Relaxed structures: HgAlGaSe2Te2

In HgAlGaSe2Te2, every Ga atom was replaced by Sc or In. Each began in the structure of HgAlGaSe2Te2, and the atoms and the lattice relaxed within its symmetry.

HgScAlSe2Te2 (C2), relaxed in PBEsol (VASP):
{"group": "C2", "cell": {"a": 8.27, "b": 11.73, "c": 5.953, "beta": 133.46}, "sites": [["Al", "2a", 0, 0.5136, 0], ["Hg", "2a", 0, 0.0011, 0], ["Sc", "2b", 0, 0.2347, 0.5], ["Se", "4c", 0.216, 0.637, 0.9679], ["Te", "4c", 0.243, 0.8698, 0.5377]]}

HgAlInSe2Te2 (C2), relaxed in HSE06 (VASP):
{"group": "C2", "cell": {"a": 8.444, "b": 11.832, "c": 6.033, "beta": 133.73}, "sites": [["Al", "2a", 0, 0.4861, 0], ["Hg", "2a", 0, 0.0015, 0], ["In", "2b", 0, 0.2552, 0.5], ["Se", "4c", 0.2394, 0.3683, 0.0159], ["Te", "4c", 0.203, 0.6288, 0.4616]]}

HgAlInSe2Te2 (C2), relaxed in PBEsol (VASP):
{"group": "C2", "cell": {"a": 8.353, "b": 11.681, "c": 5.962, "beta": 133.96}, "sites": [["Al", "2a", 0, 0.4871, 0], ["Hg", "2a", 0, 0.9991, 0], ["In", "2b", 0, 0.2546, 0.5], ["Se", "4c", 0.249, 0.3653, 0.0325], ["Te", "4c", 0.1965, 0.6327, 0.465]]}

HgAlInSe2Te2 (C2), relaxed in r2SCAN (VASP):
{"group": "C2", "cell": {"a": 8.476, "b": 11.792, "c": 6.05, "beta": 133.86}, "sites": [["Al", "2a", 0, 0.4852, 0], ["Hg", "2a", 0, 0.0024, 0], ["In", "2b", 0, 0.2552, 0.5], ["Se", "4c", 0.2406, 0.3676, 0.0192], ["Te", "4c", 0.2012, 0.6295, 0.4598]]}

HgScAlSe2Te2 (C2), held on the lattice of HgAlGaSe2Te2, relaxed in HSE06 (VASP):
{"group": "C2", "cell": {"a": 8.369, "b": 11.332, "c": 5.992, "beta": 133.3}, "sites": [["Al", "2a", 0, 0.4855, 0], ["Hg", "2a", 0, 0.001, 0], ["Sc", "2b", 0, 0.2643, 0.5], ["Se", "4c", 0.2451, 0.3624, 0.0292], ["Te", "4c", 0.2037, 0.6307, 0.4611]]}

HgScAlSe2Te2 (C2), held on the lattice of HgAlGaSe2Te2, relaxed in PBEsol (VASP):
{"group": "C2", "cell": {"a": 8.256, "b": 11.242, "c": 5.924, "beta": 133.37}, "sites": [["Al", "2a", 0, 0.4865, 0], ["Hg", "2a", 0, 0.9967, 0], ["Sc", "2b", 0, 0.2685, 0.5], ["Se", "4c", 0.2458, 0.8588, 0.9538], ["Te", "4c", 0.2033, 0.6338, 0.4657]]}

HgScAlSe2Te2 (C2), held on the lattice of HgAlGaSe2Te2, relaxed in r2SCAN (VASP):
{"group": "C2", "cell": {"a": 8.394, "b": 11.29, "c": 6.013, "beta": 133.35}, "sites": [["Al", "2a", 0, 0.4844, 0], ["Hg", "2a", 0, 0.0019, 0], ["Sc", "2b", 0, 0.265, 0.5], ["Se", "4c", 0.2457, 0.3618, 0.0309], ["Te", "4c", 0.2035, 0.631, 0.4596]]}
